Relaxed structures from a DFT study of these cases:
- bis(cyclopentadienyl)dimethylhafnium adsorbed on a full inhibitor layer of bis(dimethylamino)dimethylsilane (bound by SiMe2(NMe2)2 + H* → SiC4H12N* + C2H7N; 1.7 per nm²) on amorphous HfO2 with 6.7 OH per nm²
- the reaction O-H* + HfCp2Me2 → O-Hf(C5H5)2Me* + CH4 (HfCp2Me2 = bis(cyclopentadienyl)dimethylhafnium) at a full inhibitor layer of bis(dimethylamino)dimethylsilane (bound by SiMe2(NMe2)2 + H* → SiC4H12N* + C2H7N; 1.7 per nm²) on amorphous HfO2 with 6.7 OH per nm²
- the reaction O-H* + HfCp2Me2 → O-Hf(C5H5)Me2* + CpH (HfCp2Me2 = bis(cyclopentadienyl)dimethylhafnium) at a full inhibitor layer of bis(dimethylamino)dimethylsilane (bound by SiMe2(NMe2)2 + H* → SiC4H12N* + C2H7N; 1.7 per nm²) on amorphous HfO2 with 6.7 OH per nm²
- the reaction O-[C4H12NSi]* + HfCp2Me2 → O-Hf(C5H5)2Me* + [C4H12NSi]Me (HfCp2Me2 = bis(cyclopentadienyl)dimethylhafnium) at a full inhibitor layer of bis(dimethylamino)dimethylsilane (bound by SiMe2(NMe2)2 + H* → SiC4H12N* + C2H7N; 1.7 per nm²) on amorphous HfO2 with 6.7 OH per nm²
- bis(cyclopentadienyl)dimethylhafnium adsorbed on a full inhibitor layer of bis(dimethylamino)dimethylsilane (bound by SiMe2(NMe2)2 + H* → SiC4H12N* + C2H7N; 1.7 per nm²), less one molecule per cell, on amorphous HfO2 with 6.7 OH per nm²
- the reaction O-H* + HfCp2Me2 → O-Hf(C5H5)2Me* + CH4 (HfCp2Me2 = bis(cyclopentadienyl)dimethylhafnium) at a full inhibitor layer of bis(dimethylamino)dimethylsilane (bound by SiMe2(NMe2)2 + H* → SiC4H12N* + C2H7N; 1.7 per nm²), less one molecule per cell, on amorphous HfO2 with 6.7 OH per nm²
- the reaction O-H* + HfCp2Me2 → O-Hf(C5H5)Me2* + CpH (HfCp2Me2 = bis(cyclopentadienyl)dimethylhafnium) at a full inhibitor layer of bis(dimethylamino)dimethylsilane (bound by SiMe2(NMe2)2 + H* → SiC4H12N* + C2H7N; 1.7 per nm²), less one molecule per cell, on amorphous HfO2 with 6.7 OH per nm²
- the reaction O-[C4H12NSi]* + HfCp2Me2 → O-Hf(C5H5)2Me* + [C4H12NSi]Me (HfCp2Me2 = bis(cyclopentadienyl)dimethylhafnium) at a full inhibitor layer of bis(dimethylamino)dimethylsilane (bound by SiMe2(NMe2)2 + H* → SiC4H12N* + C2H7N; 1.7 per nm²), less one molecule per cell, on amorphous HfO2 with 6.7 OH per nm²

They can include metastable forms and reference structures, such as a clean host or a free molecule. Learned potentials proposed many of the starting structures, and made any amorphous part.

A slab (C20H52Hf29N2O63Si2), relaxed in r2SCAN+rVV10 with the first 49 atoms held:
168
Lattice="11.0452 0 0 -0.3012 10.8186 0 0 0 32.5" pbc="T T F"
H 3.936 6.808 6
O 4.147 7.473 6.655
H 0.503 1.544 7.021
H 2.618 3.776 7.005
O 1.034 0.885 7.479
O 1.971 3.436 7.627
H 6.892 8.544 7.691
O 1.544 9.102 7.869
O 9.528 8.735 8.066
Hf 3.057 7.979 8.209
H 4.377 10.627 8.22
O 2.018 6.307 8.3
O 4.565 9.685 8.312
O 6.901 8.257 8.61
Hf -0.088 9.996 8.559
O 10.165 4.413 8.75
Hf 2.333 1.742 8.914
O 4.261 1.958 8.916
Hf 1.026 4.792 8.981
H 6.879 6.044 8.958
O 9.872 0.572 9.287
O 6.962 5.309 9.578
O 7.571 2.533 9.751
Hf 8.725 8.243 9.782
O 1.72 0.124 9.932
Hf 5.617 9.168 10.042
O 1.548 3.061 10.13
Hf 8.717 4.309 10.109
O 3.958 7.954 10.117
Hf 5.618 2.347 10.356
O 9.403 6.454 10.389
O 10.53 9.066 10.431
O 5.564 0.263 10.567
Hf 8.797 1.012 10.78
O 7.66 9.826 10.836
O 0.983 5.385 10.872
O 5.046 4.194 10.951
O 6.887 7.56 10.973
O 9.74 2.813 11.216
Hf 6.206 5.764 11.69
O 1.466 8.172 11.661
Hf 0.733 10.249 11.7
Hf -0.152 6.857 11.828
Hf 0.517 3.438 11.92
O 7.726 4.499 11.956
O 4.279 2.079 12.061
O 6.846 1.814 12.203
Hf 3.387 7.977 12.179
O 5.192 9.052 12.168
O 9.935 0.155 12.274
O 0.964 1.467 12.31
O 4.176 6.107 12.336
O 10.294 5.037 12.586
O 2.815 10.158 12.571
Hf 5.141 0.303 12.662
Hf 4.021 4.016 12.69
Hf 7.394 8.712 12.744
O 9.408 8.085 12.767
O 2.116 3.818 13.203
O 6.761 6.856 13.445
O 6.659 10.457 13.513
Hf 7.422 3.111 13.66
O 5.67 4.159 13.681
O 0.452 9.876 13.715
O 0.4 6.841 13.925
Hf 10.775 1.048 13.981
O -0.087 3.148 14.176
O 3.034 8.06 14.233
O 8.833 1.73 14.297
O 4.342 0.366 14.539
Hf 10.198 5.163 14.574
Hf 10.173 8.573 14.746
O 8.251 4.687 14.776
O 7.978 8.785 14.808
Hf 2.253 10.112 14.763
O 1.586 1.161 14.987
O 6.5 1.877 15.134
H 5.687 4.857 15.146
Hf 7.903 0.126 15.158
Hf 1.826 3.366 15.167
O 3.172 5.022 15.236
Hf 7.309 6.713 15.353
Hf 2.008 6.779 15.42
O 9.64 10.519 15.402
O 9.397 6.835 15.567
O 0.726 5.011 15.853
O 0.997 8.565 15.853
O 5.848 5.339 16
O 3.51 2.722 16.092
O 5.98 7.997 16.234
Hf 4.942 1.292 16.261
H 10.748 2.557 16.473
H 5.156 7.565 16.5
H 6.031 9.627 16.634
O 6.214 10.616 16.678
O 3.194 10.456 16.769
H 7.756 3.675 17.016
O 3.213 6.72 17.114
H 1.25 1.987 17.245
Hf 4.141 4.596 17.225
C 0.23 2.344 17.404
H 8.454 5.872 17.486
H 0.341 10.463 17.548
O 5.314 2.812 17.665
H 8.17 2.144 17.788
H 10.736 1.539 17.893
C 8.187 3.235 17.916
H 0.023 5.336 17.941
H 7.335 7.228 17.907
H 3.207 7.352 17.869
H 0.249 3.228 18.025
H 9.232 3.542 17.989
H 5.26 8.874 18.159
H 6.058 3.032 18.292
C 7.94 6.4 18.294
Si 2.667 10.272 18.326
O 2.681 4.214 18.546
H 0.524 9.046 18.545
C 0.82 10.091 18.453
O 5.329 5.363 18.684
H 8.745 6.834 18.889
H 3.234 1.88 18.98
C 0.039 5.556 18.998
N 7.407 3.597 19.094
H 1.492 7.232 19.078
N 3.386 8.866 19.121
C 4.846 8.78 19.155
C 3.616 0.907 19.292
H 4.709 0.956 19.277
Si 6.831 5.262 19.275
H 0.426 10.646 19.308
H 5.144 7.8 19.537
C 0.825 6.565 19.599
H 5.293 9.553 19.798
H 7.213 1.667 19.912
H 9.721 4.056 19.902
H 10.973 2.206 19.998
C 10.397 4.881 20.023
C 7.573 2.665 20.201
H 3.331 0.762 20.336
Hf 1.83 4.399 20.313
H 4.715 3.372 20.397
H 8.619 2.547 20.513
C 2.905 8.764 20.503
H 1.835 8.957 20.564
H 1.414 1.558 20.669
C 0.749 2.423 20.679
H 4.378 5.983 20.835
H 3.097 7.762 20.892
C 0.584 6.531 20.993
H 6.998 2.99 21.067
C 6.999 5.748 21.068
C 4.09 3.805 21.161
H 6.618 6.762 21.217
H 3.421 9.48 21.16
C 10.738 5.475 21.259
H 8.062 5.764 21.315
C 3.888 5.193 21.378
H 0.315 2.468 21.686
H 1.008 7.191 21.728
H 6.483 5.102 21.776
C 3.242 3.107 22.038
H 3.134 2.037 22.105
H 10.387 5.165 22.232
C 2.948 5.334 22.424
C 2.527 4.05 22.813
H 2.61 6.264 22.849
H 1.787 3.821 23.565

A slab (C19H48Hf29N2O63Si2), relaxed in r2SCAN+rVV10 with the first 49 atoms held:
163
Lattice="11.0452 0 0 -0.3012 10.8186 0 0 0 32.5" pbc="T T F"
H 3.936 6.808 6
O 4.147 7.473 6.655
H 0.503 1.544 7.021
H 2.618 3.776 7.005
O 1.034 0.885 7.479
O 1.971 3.436 7.627
H 6.892 8.544 7.691
O 1.544 9.102 7.869
O 9.528 8.735 8.066
Hf 3.057 7.979 8.209
H 4.377 10.627 8.22
O 2.018 6.307 8.3
O 4.565 9.685 8.312
O 6.901 8.257 8.61
Hf -0.088 9.996 8.559
O 10.165 4.413 8.75
Hf 2.333 1.742 8.914
O 4.261 1.958 8.916
Hf 1.026 4.792 8.981
H 6.879 6.044 8.958
O 9.872 0.572 9.287
O 6.962 5.309 9.578
O 7.571 2.533 9.751
Hf 8.725 8.243 9.782
O 1.72 0.124 9.932
Hf 5.617 9.168 10.042
O 1.548 3.061 10.13
Hf 8.717 4.309 10.109
O 3.958 7.954 10.117
Hf 5.618 2.347 10.356
O 9.403 6.454 10.389
O 10.53 9.066 10.431
O 5.564 0.263 10.567
Hf 8.797 1.012 10.78
O 7.66 9.826 10.836
O 0.983 5.385 10.872
O 5.046 4.194 10.951
O 6.887 7.56 10.973
O 9.74 2.813 11.216
Hf 6.206 5.764 11.69
O 1.466 8.172 11.661
Hf 0.733 10.249 11.7
Hf -0.152 6.857 11.828
Hf 0.517 3.438 11.92
O 7.726 4.499 11.956
O 4.279 2.079 12.061
O 6.846 1.814 12.203
Hf 3.387 7.977 12.179
O 5.192 9.052 12.168
O 9.939 0.159 12.273
O 0.971 1.47 12.333
O 4.176 6.108 12.336
O 10.3 5.033 12.593
O 2.811 10.155 12.561
Hf 5.144 0.304 12.657
Hf 4.025 4.019 12.698
Hf 7.398 8.711 12.74
O 9.416 8.084 12.771
O 2.115 3.807 13.19
O 6.76 6.86 13.444
O 6.661 10.452 13.506
Hf 7.432 3.109 13.654
O 5.684 4.164 13.673
O 0.458 9.89 13.725
O 0.406 6.834 13.928
Hf 10.776 1.055 14.002
O -0.086 3.151 14.207
O 3.039 8.077 14.236
O 8.836 1.73 14.297
O 4.32 0.371 14.517
Hf 10.212 5.158 14.583
Hf 10.18 8.57 14.749
O 8.261 4.693 14.769
O 7.98 8.778 14.802
Hf 2.251 10.103 14.766
O 1.541 1.189 15.08
O 6.5 1.857 15.106
Hf 1.843 3.367 15.15
H 5.714 4.862 15.116
Hf 7.907 0.119 15.151
O 3.194 5.033 15.177
Hf 7.324 6.717 15.348
Hf 2.03 6.769 15.415
O 9.637 10.51 15.399
O 9.408 6.834 15.584
O 1.004 8.557 15.849
O 0.749 4.992 15.861
O 3.555 2.732 16.023
O 5.867 5.342 15.975
Hf 4.949 1.274 16.237
O 6.028 7.983 16.296
H 5.206 7.557 16.58
H 6.053 9.596 16.63
O 3.207 10.442 16.738
O 6.215 10.595 16.66
H 8.134 3.802 17.002
O 3.245 6.713 17.09
Hf 4.178 4.577 17.173
H 8.007 2.121 17.499
O 5.342 2.794 17.612
H 8.505 6.005 17.56
H 0.715 0.098 17.679
C 8.301 3.125 17.84
H 10.855 4.956 17.842
H 3.21 7.362 17.839
H 9.373 3.083 18.069
H 7.321 7.245 18.095
H 0.464 9.217 18.111
H 6.121 3.02 18.192
H 5.287 9.009 18.258
Si 2.685 10.262 18.294
O 2.658 4.187 18.411
C 7.946 6.405 18.411
C 0.834 10.203 18.394
O 5.362 5.27 18.672
H 1.159 7.065 18.74
C 10.889 5.275 18.87
H 3.401 1.822 19
N 7.49 3.503 18.989
N 3.335 8.794 19.034
H 8.719 6.795 19.076
H 4.849 0.822 19.181
C 4.792 8.717 19.177
C 3.758 0.828 19.269
H 0.169 2.106 19.296
Si 6.867 5.145 19.262
C 0.574 6.389 19.345
H 5.086 7.685 19.396
H 0.457 10.465 19.382
H 7.129 1.53 19.634
C 7.517 2.481 20.027
H 9.683 3.767 19.965
C 10.294 4.646 19.982
H 5.156 9.363 19.988
Hf 1.737 4.321 20.14
C 0.77 2.28 20.195
H 3.541 0.672 20.329
H 1.498 1.474 20.257
H 1.669 8.722 20.324
H 8.534 2.277 20.391
H 4.617 3.239 20.424
C 2.745 8.578 20.355
C 0.411 6.443 20.75
H 2.95 7.561 20.693
H 4.318 5.853 20.825
H 6.904 2.772 20.878
H 0.1 2.171 21.056
C 3.942 3.69 21.134
C 10.648 5.36 21.143
C 6.956 5.482 21.093
H 3.165 9.268 21.104
C 3.764 5.082 21.333
H 6.604 6.499 21.293
H 7.999 5.435 21.408
H 0.824 7.178 21.416
H 6.368 4.812 21.718
C 3.012 3.017 21.95
H 2.871 1.951 22.016
H 10.369 5.11 22.155
C 2.75 5.256 22.3
C 2.268 3.984 22.665
H 2.399 6.199 22.687
H 1.471 3.778 23.364

A slab (C20H52Hf29N2O63Si2), relaxed in r2SCAN+rVV10 with the first 49 atoms held:
168
Lattice="11.0452 0 0 -0.3012 10.8186 0 0 0 32.5" pbc="T T F"
H 3.936 6.808 6
O 4.147 7.473 6.655
H 0.503 1.544 7.021
H 2.618 3.776 7.005
O 1.034 0.885 7.479
O 1.971 3.436 7.627
H 6.892 8.544 7.691
O 1.544 9.102 7.869
O 9.528 8.735 8.066
Hf 3.057 7.979 8.209
H 4.377 10.627 8.22
O 2.018 6.307 8.3
O 4.565 9.685 8.312
O 6.901 8.257 8.61
Hf -0.088 9.996 8.559
O 10.165 4.413 8.75
Hf 2.333 1.742 8.914
O 4.261 1.958 8.916
Hf 1.026 4.792 8.981
H 6.879 6.044 8.958
O 9.872 0.572 9.287
O 6.962 5.309 9.578
O 7.571 2.533 9.751
Hf 8.725 8.243 9.782
O 1.72 0.124 9.932
Hf 5.617 9.168 10.042
O 1.548 3.061 10.13
Hf 8.717 4.309 10.109
O 3.958 7.954 10.117
Hf 5.618 2.347 10.356
O 9.403 6.454 10.389
O 10.53 9.066 10.431
O 5.564 0.263 10.567
Hf 8.797 1.012 10.78
O 7.66 9.826 10.836
O 0.983 5.385 10.872
O 5.046 4.194 10.951
O 6.887 7.56 10.973
O 9.74 2.813 11.216
Hf 6.206 5.764 11.69
O 1.466 8.172 11.661
Hf 0.733 10.249 11.7
Hf -0.152 6.857 11.828
Hf 0.517 3.438 11.92
O 7.726 4.499 11.956
O 4.279 2.079 12.061
O 6.846 1.814 12.203
Hf 3.387 7.977 12.179
O 5.192 9.052 12.168
O 9.969 0.178 12.262
O 4.181 6.119 12.346
O 0.998 1.493 12.354
O 2.782 10.183 12.543
Hf 5.164 0.3 12.621
O 10.291 5.038 12.604
Hf 7.385 8.701 12.743
Hf 4.04 3.964 12.82
O 9.406 8.102 12.791
O 2.073 3.984 13.159
O 6.747 6.895 13.471
O 6.704 10.469 13.481
Hf 7.491 3.15 13.593
O 5.805 4.297 13.615
O 0.45 9.912 13.73
O 0.374 6.879 13.92
Hf 10.799 1.071 13.999
O -0.051 3.16 14.233
O 3.013 8.119 14.237
O 8.87 1.744 14.265
O 4.454 0.077 14.506
Hf 10.233 5.157 14.591
Hf 10.154 8.601 14.748
O 8.285 4.712 14.827
O 7.941 8.773 14.841
Hf 2.251 10.08 14.751
O 3.867 2.786 14.927
H 5.761 4.906 14.962
Hf 7.912 0.154 15.135
O 1.576 1.224 15.09
O 6.562 1.897 15.056
Hf 1.891 3.336 15.127
O 3.234 5.239 15.096
Hf 7.431 6.707 15.375
Hf 1.931 6.806 15.364
O 9.628 10.528 15.397
O 9.467 6.849 15.635
O 0.759 5.054 15.829
O 5.86 5.363 15.873
O 0.995 8.636 15.856
Hf 4.877 1.393 15.956
O 3.15 10.718 16.737
O 6.208 10.779 16.678
Hf 4.175 4.909 16.938
O 6.706 7.665 16.991
H 6.103 9.853 16.962
O 2.428 3.641 17.229
O 2.93 6.648 17.2
O 4.954 2.922 17.417
H 7.319 3.938 17.371
H 0.191 10.491 17.405
H 1.681 4.189 17.511
H 6.184 7.158 17.628
H 2.897 7.464 17.786
H 9.284 0.018 18.143
H 0.974 1.234 18.062
C 1.023 0.152 18.227
H 5.457 2.886 18.235
Si 2.509 10.524 18.237
H 10.178 8.617 18.261
C 7.684 4.002 18.386
H 8.662 5.99 18.417
H 4.911 9.088 18.496
O 5.076 5.49 18.619
H 8.502 8.164 18.571
N 2.831 8.87 18.791
C 8.39 5.084 18.936
H 7.482 10.457 19.014
C 9.437 8.46 19.062
C 8.551 10.691 19.143
H 3.454 1.872 19.209
C 4.217 8.685 19.236
H 0.203 10.744 19.158
H 7.022 2.071 19.302
H 4.436 7.62 19.341
H 4.795 0.724 19.38
C 3.707 0.835 19.425
C 7.484 3.043 19.41
H 0.885 8.558 19.526
H 8.936 0.828 19.663
H 9.781 7.628 19.678
C 1.915 8.361 19.811
H 2.036 7.277 19.917
N 9.256 9.651 19.858
H 7.191 7.641 20.053
H 3.22 3.782 20.229
Hf 6.128 5.011 20.192
H 4.412 9.177 20.199
C 8.679 4.78 20.293
H 3.398 0.617 20.452
C 8.137 3.515 20.583
H 2.099 8.815 20.798
C 6.713 7.077 20.858
C 3.931 4.062 20.992
H 9.219 5.412 20.982
H 5.837 7.641 21.187
H 10.726 1.344 21.341
H 5.126 2.203 21.27
H 3.438 6.198 21.367
H 8.201 2.994 21.524
C 4.951 3.237 21.523
H 0.972 0.166 21.558
C 4.042 5.333 21.592
Si 9.491 9.856 21.556
H 7.409 7.067 21.702
H 0.064 7.976 21.843
H 7.763 0.424 21.928
C 11.006 0.433 21.877
H 9.461 7.452 22.21
C 10.165 8.28 22.3
H 7.13 9.544 22.265
C 7.874 10.335 22.379
C 5.67 3.998 22.48
C 5.112 5.289 22.517
H 0.003 0.68 22.942
H 6.501 3.651 23.074
H 5.45 6.108 23.13
H 10.355 8.436 23.365
H 8.008 10.533 23.446

A slab (C15H37Hf29NO63Si), relaxed in r2SCAN+rVV10 with the first 49 atoms held:
146
Lattice="11.0452 0 0 -0.3012 10.8186 0 0 0 32.5" pbc="T T F"
H 3.936 6.808 6
O 4.147 7.473 6.655
H 0.503 1.544 7.021
H 2.618 3.776 7.005
O 1.034 0.885 7.479
O 1.971 3.436 7.627
H 6.892 8.544 7.691
O 1.544 9.102 7.869
O 9.528 8.735 8.066
Hf 3.057 7.979 8.209
H 4.377 10.627 8.22
O 2.018 6.307 8.3
O 4.565 9.685 8.312
O 6.901 8.257 8.61
Hf -0.088 9.996 8.559
O 10.165 4.413 8.75
Hf 2.333 1.742 8.914
O 4.261 1.958 8.916
Hf 1.026 4.792 8.981
H 6.879 6.044 8.958
O 9.872 0.572 9.287
O 6.962 5.309 9.578
O 7.571 2.533 9.751
Hf 8.725 8.243 9.782
O 1.72 0.124 9.932
Hf 5.617 9.168 10.042
O 1.548 3.061 10.13
Hf 8.717 4.309 10.109
O 3.958 7.954 10.117
Hf 5.618 2.347 10.356
O 9.403 6.454 10.389
O 10.53 9.066 10.431
O 5.564 0.263 10.567
Hf 8.797 1.012 10.78
O 7.66 9.826 10.836
O 0.983 5.385 10.872
O 5.046 4.194 10.951
O 6.887 7.56 10.973
O 9.74 2.813 11.216
Hf 6.206 5.764 11.69
O 1.466 8.172 11.661
Hf 0.733 10.249 11.7
Hf -0.152 6.857 11.828
Hf 0.517 3.438 11.92
O 7.726 4.499 11.956
O 4.279 2.079 12.061
O 6.846 1.814 12.203
Hf 3.387 7.977 12.179
O 5.192 9.052 12.168
O 9.968 0.183 12.263
O 1.003 1.495 12.357
O 4.189 6.126 12.36
Hf 5.172 0.304 12.625
O 10.284 5.04 12.606
O 2.778 10.183 12.553
Hf 7.388 8.698 12.74
Hf 4.049 3.945 12.839
O 9.411 8.106 12.789
O 2.072 4.033 13.149
O 6.76 6.894 13.48
O 6.714 10.47 13.468
Hf 7.476 3.166 13.592
O 5.802 4.319 13.663
O 0.445 9.911 13.727
O 0.379 6.87 13.921
Hf 10.788 1.073 13.999
O -0.046 3.16 14.21
O 3.009 8.103 14.236
O 8.861 1.763 14.289
O 4.477 0.03 14.514
Hf 10.237 5.154 14.595
Hf 10.157 8.61 14.745
Hf 2.247 10.071 14.745
O 3.827 2.713 14.76
O 7.944 8.776 14.834
O 8.283 4.717 14.853
O 6.526 1.884 15.015
Hf 7.901 0.159 15.13
O 1.546 1.219 15.103
Hf 1.889 3.332 15.097
H 5.739 4.964 15.107
O 3.229 5.191 15.18
Hf 7.453 6.734 15.388
Hf 1.931 6.795 15.361
O 9.618 10.531 15.393
O 9.483 6.853 15.627
O 0.765 5.021 15.839
Hf 4.828 1.424 15.914
O 0.995 8.631 15.852
O 5.85 5.455 15.992
O 6.521 0.009 16.687
O 3.104 10.755 16.71
Hf 4.136 4.963 17.046
O 6.82 7.746 17.018
H 6.147 9.91 17.001
H 6.177 3.318 17.063
O 5.251 3.09 17.212
O 2.622 3.431 17.174
O 2.947 6.745 17.178
H 6.33 7.308 17.719
H 1.926 3.626 17.811
H 2.887 7.555 17.776
H 0.169 10.189 17.845
H 0.859 1.078 17.946
Si 2.57 10.562 18.246
H 4.946 9.096 18.287
C 1.06 0.103 18.399
N 2.917 8.919 18.789
H 3.835 1.919 19.005
O 4.487 5.288 18.971
C 4.337 8.718 19.107
H 4.977 0.604 19.227
H 6.302 2.722 19.245
H 4.541 7.652 19.223
C 3.92 0.873 19.3
H 0.718 0.127 19.436
H 7.504 5.099 19.637
H 1.019 8.452 19.571
H 1.613 5.402 19.905
C 2.065 8.43 19.875
H 2.262 2.802 20.011
H 4.639 9.222 20.032
H 2.34 7.4 20.101
C 6.447 3.217 20.191
H 3.637 0.798 20.354
C 7.074 4.466 20.4
C 2.418 3.529 20.792
C 2.052 4.893 20.75
H 2.177 9.013 20.802
Hf 4.614 4.801 20.865
H 5.904 7.307 21.325
C 5.978 2.751 21.438
H 5.471 1.814 21.604
H 4.185 7.545 21.623
C 6.998 4.765 21.778
C 5.009 6.843 21.755
C 2.401 5.474 21.984
C 2.971 3.263 22.067
H 7.376 5.654 22.255
H 2.266 6.505 22.267
H 3.326 2.308 22.419
C 6.316 3.71 22.422
C 2.973 4.467 22.799
H 5.182 6.758 22.834
H 6.087 3.651 23.475
H 3.35 4.605 23.802

A slab (C16H41Hf29NO63Si), relaxed in r2SCAN+rVV10 with the first 49 atoms held:
151
Lattice="11.0452 0 0 -0.3012 10.8186 0 0 0 30" pbc="T T F"
H 3.936 6.808 6
O 4.147 7.473 6.655
H 0.503 1.544 7.021
H 2.618 3.776 7.005
O 1.034 0.885 7.479
O 1.971 3.436 7.627
H 6.892 8.544 7.691
O 1.544 9.102 7.87
O 9.528 8.735 8.066
Hf 3.057 7.979 8.209
H 4.377 10.627 8.22
O 2.018 6.307 8.3
O 4.565 9.685 8.312
O 6.901 8.257 8.61
Hf -0.088 9.996 8.559
O 10.165 4.413 8.75
Hf 2.333 1.742 8.914
O 4.261 1.958 8.916
Hf 1.026 4.792 8.981
H 6.879 6.044 8.958
O 9.872 0.572 9.287
O 6.962 5.309 9.578
O 7.571 2.533 9.751
Hf 8.725 8.243 9.782
O 1.72 0.124 9.932
Hf 5.617 9.168 10.042
O 1.548 3.061 10.13
Hf 8.717 4.309 10.109
O 3.958 7.954 10.117
Hf 5.618 2.347 10.356
O 9.403 6.454 10.389
O 10.53 9.066 10.431
O 5.564 0.263 10.567
Hf 8.797 1.012 10.78
O 7.66 9.826 10.836
O 0.983 5.385 10.872
O 5.046 4.194 10.951
O 6.887 7.56 10.973
O 9.74 2.813 11.216
Hf 6.206 5.764 11.69
O 1.466 8.172 11.661
Hf 0.733 10.249 11.7
Hf -0.152 6.857 11.828
Hf 0.517 3.438 11.92
O 7.726 4.499 11.956
O 4.279 2.079 12.061
O 6.846 1.814 12.203
Hf 3.387 7.977 12.179
O 5.192 9.052 12.168
O 9.961 0.165 12.26
O 0.985 1.479 12.343
O 4.172 6.112 12.334
O 2.795 10.174 12.541
Hf 5.158 0.303 12.632
O 10.294 5.037 12.592
Hf 4.026 3.998 12.779
O 9.402 8.091 12.801
Hf 7.375 8.687 12.755
O 2.082 3.882 13.158
O 6.736 6.879 13.473
O 6.691 10.452 13.503
Hf 7.477 3.125 13.611
O 5.778 4.254 13.613
O 0.456 9.904 13.729
O 0.399 6.868 13.906
Hf 10.787 1.061 13.985
O -0.075 3.154 14.227
O 3.031 8.121 14.241
O 8.86 1.726 14.265
O 4.413 0.197 14.504
Hf 10.236 5.149 14.576
Hf 10.167 8.594 14.746
O 8.286 4.707 14.816
Hf 2.263 10.099 14.754
H 5.775 4.911 14.911
O 7.927 8.744 14.87
O 3.206 5.199 15.004
O 1.561 1.221 15.083
O 6.566 1.869 15.092
Hf 7.91 0.138 15.152
O 3.885 2.863 15.247
Hf 1.859 3.321 15.157
Hf 1.948 6.8 15.349
Hf 7.455 6.674 15.39
O 9.626 10.512 15.376
O 9.492 6.835 15.629
O 0.754 5.055 15.814
O 5.86 5.349 15.836
O 0.987 8.609 15.859
Hf 4.922 1.347 16.097
O 3.175 10.645 16.679
O 6.246 10.75 16.733
Hf 4.189 4.652 16.789
O 2.982 6.485 17.144
O 6.861 7.471 17.138
H 6.139 9.864 17.111
O 2.343 3.604 17.244
H 2.743 10.452 17.523
O 5.023 2.808 17.56
H 1.667 4.183 17.618
H 11.022 0.075 17.685
H 6.219 6.973 17.663
H 8.719 9.084 17.742
H 0.013 6.737 17.761
H 3.179 7.014 17.92
H 7.502 4.632 18.121
H 1.63 9.072 18.146
H 8.084 2.971 18.302
H 5.603 2.947 18.386
O 4.922 5.41 18.536
C 9.037 9.729 18.549
C 10.079 10.685 18.529
C -0.186 6.677 18.82
C 7.729 3.852 18.851
H 8.654 6.871 18.864
C 1.7 9.369 19.201
H 1.878 10.449 19.267
C 9.58 6.743 19.408
H 8.541 4.201 19.499
N 6.523 3.512 19.611
H 1.837 6.464 19.728
H 2.551 8.85 19.656
C 10.451 0.459 19.811
C 8.459 9.739 19.847
C 0.769 6.541 19.858
Si 5.39 4.818 19.97
H 0.126 1.199 20.127
H 7.2 1.579 20.075
Hf 10.762 8.833 20.11
H 7.638 9.118 20.176
H 3.549 3.205 20.324
H 6.929 6.699 20.381
C 6.795 2.459 20.584
C 9.146 10.701 20.622
C 9.742 6.672 20.813
C 3.959 4.05 20.884
H 3.159 4.787 20.994
C 6.162 6.189 20.967
H 5.878 2.166 21.095
C 0.079 6.534 21.088
H 5.407 6.931 21.242
H 7.533 2.77 21.337
H 8.954 6.723 21.55
H 9.26 0.114 21.659
H 4.221 3.706 21.887
H 6.621 5.823 21.889
H 0.522 6.46 22.068
C 0.262 9.32 22.229
H 0.44 10.392 22.362
H 1.183 8.796 22.509
H 10.545 9.028 22.961
